Relaxed structures from a DFT study of the aqueous equilibrium [Cd(H2O)7]²⁺ + C2H4O7P2⁴⁻ ⇌ [Cd(C2H4O7P2)(H2O)4]²⁻ + 3 H2O; ligand, in any protonation state: 1-hydroxyethane-1,1-diphosphonate

They can include metastable forms and fragments. Learned potentials proposed many of the starting structures.

A dissolved species (2 C, 1 Cd, 8 H, 9 O and 2 P atoms, charge -2, singlet), relaxed in B3LYP-D4 in a continuum of water:
22
pbc="F F F"
Cd 0.056 -0.638 -2.392
O -0.837 -1.627 -0.642
P -0.323 -1.277 0.78
O -0.952 -2.147 1.839
O 1.219 -1.243 0.815
C -0.881 0.496 1.021
C -0.925 0.871 2.5
O -2.217 0.632 0.499
P 0.21 1.683 0.098
O 1.681 1.332 0.65
O 0.129 1.351 -1.391
O -0.095 3.109 0.438
H 0.072 0.788 2.955
H -1.278 1.905 2.625
H -1.608 0.197 3.038
O 2.17 -1.404 -1.649
O -0.227 -0.738 -4.469
H -2.262 0.138 -0.338
H 1.745 0.335 0.751
H 1.948 -1.396 -0.672
H 2.846 -0.719 -1.77
H -0.47 -1.649 -4.688

A dissolved species (2 C, 1 Cd, 10 H, 10 O and 2 P atoms, charge -2, singlet), relaxed in B3LYP-D4 in a continuum of water:
25
pbc="F F F"
Cd -0.357 -1.926 1.219
O -1.217 0.121 1.296
P -0.363 1.401 1.149
O -1.149 2.648 1.482
O 0.976 1.28 1.899
C 0.203 1.5 -0.649
C -0.609 2.504 -1.465
O 1.585 1.923 -0.638
P 0.18 -0.151 -1.472
O 0.868 -1.178 -0.588
O 1.096 0.077 -2.789
O -1.189 -0.511 -1.984
H -0.258 2.535 -2.508
H -1.675 2.238 -1.466
H -0.502 3.508 -1.03
O -2.201 -2.376 -0.35
O 1.445 -1.165 2.656
O -0.517 -3.897 1.994
H 1.362 -0.191 2.399
H -2.098 -3.253 -0.75
H 0.158 -3.997 2.682
H 1.908 1.729 0.266
H 2.286 -1.465 2.28
H -1.925 -1.729 -1.055
H 1.996 0.377 -2.576

A dissolved species (2 C, 1 Cd, 6 H, 8 O and 2 P atoms, charge -2, singlet), relaxed in B3LYP-D4 in a continuum of water:
19
pbc="F F F"
Cd -2.225 0.931 0.921
O -0.879 -0.614 1.912
P -0.446 -1.31 0.591
O -0.105 -2.769 0.725
O -1.533 -0.969 -0.464
C 1.07 -0.322 0.093
C 2.052 -1.136 -0.743
O 1.748 0.095 1.295
P 0.555 1.212 -0.816
O -0.448 1.966 0.063
O -0.219 0.639 -2.109
O 1.728 2.015 -1.279
H 2.391 -2.012 -0.172
H 2.929 -0.528 -1.011
H 1.579 -1.49 -1.67
O -4.14 1.58 1.403
H 1.059 0.253 1.966
H -0.881 -0.027 -1.774
H -4.236 2.485 1.07

A dissolved species (2 C, 1 Cd, 10 H, 10 O and 2 P atoms, charge -2, singlet), relaxed in B3LYP-D4 in a continuum of water:
25
pbc="F F F"
Cd 1.802 0.453 0.118
O 0.56 -1.067 1.151
P -0.902 -0.634 1.462
O -0.939 0.808 1.997
O -1.587 -1.635 2.376
C -1.84 -0.648 -0.158
C -3.2 0.019 0.043
O -2.082 -2.034 -0.516
P -0.907 0.094 -1.612
O 0.064 1.176 -1.077
O -0.128 -1.116 -2.172
O -1.906 0.674 -2.592
H -3.087 1.095 0.235
H -3.822 -0.108 -0.855
H -3.73 -0.429 0.899
O 1.291 2.061 1.744
O 2.377 -1.074 -1.565
O 4.004 1.081 0.197
H -1.342 -2.289 -1.099
H 1.824 1.947 2.546
H 0.385 1.636 1.946
H 1.422 -1.157 -1.907
H 2.879 -0.648 -2.276
H 4.256 1.461 1.055
H 4.61 0.334 0.059

A dissolved species (2 C, 1 Cd, 10 H, 10 O and 2 P atoms, charge -2, singlet), relaxed in B3LYP-D4 in a continuum of water:
25
pbc="F F F"
Cd 1.828 0.408 0.134
O 0.625 -1.089 1.236
P -0.835 -0.664 1.566
O -0.875 0.791 2.065
O -1.489 -1.648 2.52
C -1.805 -0.731 -0.034
C -3.169 -0.074 0.179
O -2.039 -2.128 -0.348
P -0.912 -0.018 -1.527
O 0.06 1.087 -1.044
O -0.134 -1.236 -2.072
O -1.939 0.528 -2.499
H -3.064 1.008 0.341
H -3.808 -0.231 -0.703
H -3.676 -0.505 1.057
O 1.377 2.001 1.798
O 2.386 -1.139 -1.535
O 4.058 0.884 0.351
H -1.309 -2.391 -0.941
H 0.446 1.618 1.972
H 1.236 2.875 1.402
H 1.424 -1.246 -1.849
H 2.862 -0.721 -2.269
H 4.534 0.843 -0.495
H 4.219 1.779 0.694

A dissolved species (2 C, 1 Cd, 12 H, 11 O and 2 P atoms, charge -2, singlet), relaxed in B3LYP-D4 in a continuum of water:
28
pbc="F F F"
Cd -0.281 -1.452 0.615
O 1.068 0.267 1.172
P 1.899 0.908 0.03
O 2.976 1.835 0.569
O 2.455 -0.168 -0.917
C 0.694 1.946 -0.946
C 0.446 3.283 -0.236
O 1.307 2.207 -2.234
P -0.95 1.109 -1.297
O -0.736 -0.421 -1.353
O -1.34 1.677 -2.658
O -1.921 1.478 -0.167
H -0.319 3.871 -0.769
H 1.376 3.869 -0.21
H 0.103 3.132 0.797
O -2.125 -0.365 1.63
O 1.605 -2.53 -0.34
O -1.63 -3.31 -0.031
O 0.035 -2.687 2.617
H 0.562 2.274 -2.863
H -2.142 0.399 0.958
H -2.941 -0.867 1.48
H 1.348 -2.991 -1.153
H 2.018 -1.647 -0.639
H -2.221 -3.048 -0.756
H -2.224 -3.59 0.685
H 0.019 -2.095 3.387
H 0.921 -3.085 2.629

A dissolved species (2 C, 1 Cd, 10 H, 10 O and 2 P atoms, charge -2, singlet), relaxed in B3LYP-D4 in a continuum of water:
25
pbc="F F F"
Cd -1.738 0.424 0.939
O -0.578 0.93 -0.959
P 0.864 0.598 -1.338
O 1.237 0.885 -2.759
O 1.87 1.399 -0.376
C 1.144 -1.167 -0.885
C 0.205 -2.075 -1.686
O 2.519 -1.452 -1.219
P 0.946 -1.444 0.955
O -0.569 -1.462 1.24
O 1.613 -0.232 1.646
O 1.633 -2.761 1.236
H 0.369 -3.127 -1.406
H 0.404 -1.969 -2.764
H -0.849 -1.829 -1.499
O -0.298 1.344 2.55
O -1.837 3.005 0.281
O -3.832 0.24 1.169
H 0.518 0.81 2.311
H -1.293 2.597 -0.426
H -4.216 1.116 1.018
H -2.679 3.223 -0.146
H 2.771 -2.249 -0.722
H 1.887 0.935 0.519
H -0.089 2.263 2.321

A dissolved species (2 C, 1 Cd, 12 H, 11 O and 2 P atoms, charge -2, singlet), relaxed in B3LYP-D4 in a continuum of water:
28
pbc="F F F"
Cd -0.595 1.512 0.363
O 1.001 0.393 1.468
P 1.951 -0.497 0.629
O 2.465 0.273 -0.594
O 3.053 -1.107 1.489
C 1.01 -2.002 0.02
C 1.66 -2.523 -1.269
O 1.139 -3.014 1.05
P -0.816 -1.719 -0.244
O -0.916 -0.349 -0.964
O -1.344 -2.853 -1.107
O -1.48 -1.665 1.141
H 1.249 -3.512 -1.518
H 1.472 -1.848 -2.116
H 2.75 -2.622 -1.144
O -0.75 3.625 1.355
O 1.053 2.381 -1.078
O -2.161 0.688 1.914
O -2.366 1.953 -1.272
H 1.979 -2.809 1.505
H -1.642 3.81 1.693
H -0.574 4.331 0.71
H 1.675 1.581 -0.978
H 0.736 2.356 -1.994
H -1.979 -0.285 1.663
H -3.067 0.872 1.623
H -3.24 2.024 -0.854
H -2.263 1.004 -1.492

A dissolved species with 12 outer waters (2 C, 1 Cd, 36 H, 23 O and 2 P atoms, charge -2, singlet), relaxed in B3LYP-D4 in a continuum of water:
64
pbc="F F F"
Cd -1.093 1.962 -0.336
O 0.583 1.214 1.022
P 1.645 0.24 0.475
O 2.178 0.733 -0.876
O 2.739 -0.021 1.511
C 0.875 -1.445 0.246
C 1.701 -2.261 -0.755
O 0.916 -2.09 1.54
P -0.915 -1.383 -0.272
O -1.035 -0.166 -1.226
O -1.244 -2.677 -1.003
O -1.771 -1.166 0.982
H 1.364 -3.306 -0.745
H 1.594 -1.872 -1.775
H 2.767 -2.234 -0.483
O -1.449 3.858 0.925
O 0.808 2.903 -1.472
O -3.093 1.121 0.698
O -2.36 2.73 -2.167
H 1.74 -1.792 1.97
H -1.616 3.562 1.859
H -0.584 4.336 0.918
H 1.435 2.131 -1.338
H 0.692 3.004 -2.428
H -2.74 0.199 0.847
H -3.766 1.026 0.006
H -3.125 3.245 -1.867
H -2.733 1.904 -2.569
O -1.935 -2.523 -3.637
H -1.66 -2.594 -2.688
H -2.333 -1.636 -3.686
O 4.493 -0.058 -1.974
H 4.962 0.753 -2.221
H 3.635 0.253 -1.577
O 1.059 4.861 0.47
H 1.112 5.757 0.106
H 1.092 4.262 -0.31
O 4.213 2.159 2.215
H 5.109 1.947 1.916
H 3.675 1.368 1.959
O -2.051 -4.797 0.467
H -1.761 -4.054 -0.124
H -2.551 -4.325 1.169
O 5.163 -0.98 0.618
H 4.299 -0.68 0.989
H 5.09 -0.709 -0.322
O 0.773 0.123 -3.284
H 0.011 -0.045 -2.686
H 1.465 0.32 -2.623
O -1.981 2.874 3.404
H -2.943 2.817 3.503
H -1.671 1.932 3.334
O -0.865 0.408 3.121
H -0.207 0.759 2.467
H -1.329 -0.242 2.551
O -2.997 0.205 -2.983
H -3.85 -0.078 -2.62
H -2.324 -0.035 -2.289
O 0.456 -4.848 1.72
H -0.429 -4.918 1.294
H 0.667 -3.892 1.65
O -3.153 -3.017 2.336
H -4.09 -2.803 2.213
H -2.659 -2.314 1.833

A dissolved species with 12 outer waters (2 C, 1 Cd, 38 H, 24 O and 2 P atoms, charge -2, singlet), relaxed in B3LYP-D4 in a continuum of water:
67
pbc="F F F"
Cd -0.119 1.693 0.014
O 0.899 -0.038 1.044
P 1.67 -1.095 0.224
O 2.578 -0.427 -0.804
O 2.393 -2.072 1.153
C 0.427 -2.176 -0.675
C 1.004 -2.618 -2.025
O 0.197 -3.344 0.147
P -1.225 -1.348 -0.914
O -0.911 0.071 -1.452
O -2.006 -2.16 -1.947
O -1.943 -1.284 0.435
H 0.351 -3.377 -2.477
H 1.089 -1.771 -2.719
H 2.005 -3.055 -1.891
O 0.943 3.285 1.39
O 1.66 1.918 -1.595
O -1.996 1.14 1.385
O -2.802 1.812 -2.412
H 0.954 -3.409 0.759
H 1.488 2.784 2.028
H 0.259 3.737 1.952
H 2.139 1.081 -1.327
H 1.235 1.676 -2.453
H -2.093 0.189 1.061
H -2.802 1.605 1.113
H -3.628 1.569 -1.933
H -2.172 1.1 -2.146
O -1.351 3.456 -0.842
H -1.924 3.027 -1.533
H -0.692 4.024 -1.288
O 1.768 1.201 3.212
H 1.466 0.721 2.394
H 2.427 0.572 3.572
O 4.091 -4.008 0.325
H 3.841 -4.78 0.854
H 3.461 -3.297 0.61
O 1.27 4.68 -1.199
H 1.569 3.794 -1.49
H 1.236 4.567 -0.231
O -4.652 -1.774 -1.788
H -3.668 -1.936 -1.841
H -4.971 -2.401 -1.121
O 4.766 -1.502 -1.942
H 3.95 -1.126 -1.519
H 4.967 -0.892 -2.667
O -1.916 -4.797 -1.127
H -2.073 -3.901 -1.509
H -1.132 -4.624 -0.572
O -0.974 4.268 3.029
H -1.001 3.389 3.49
H -0.651 4.897 3.692
O 3.362 -1.134 3.525
H 3.026 -1.474 2.654
H 4.319 -1.05 3.406
O -0.924 1.691 3.91
H 0.03 1.478 3.794
H -1.34 1.395 3.07
O -4.951 0.822 -0.969
H -5.836 1.1 -1.246
H -4.885 -0.13 -1.241
O 0.284 0.832 -3.722
H -0.353 1.409 -4.169
H -0.217 0.442 -2.958
O -0.72 -1.666 2.863
H -1.229 -1.658 2.018
H 0.032 -1.097 2.621
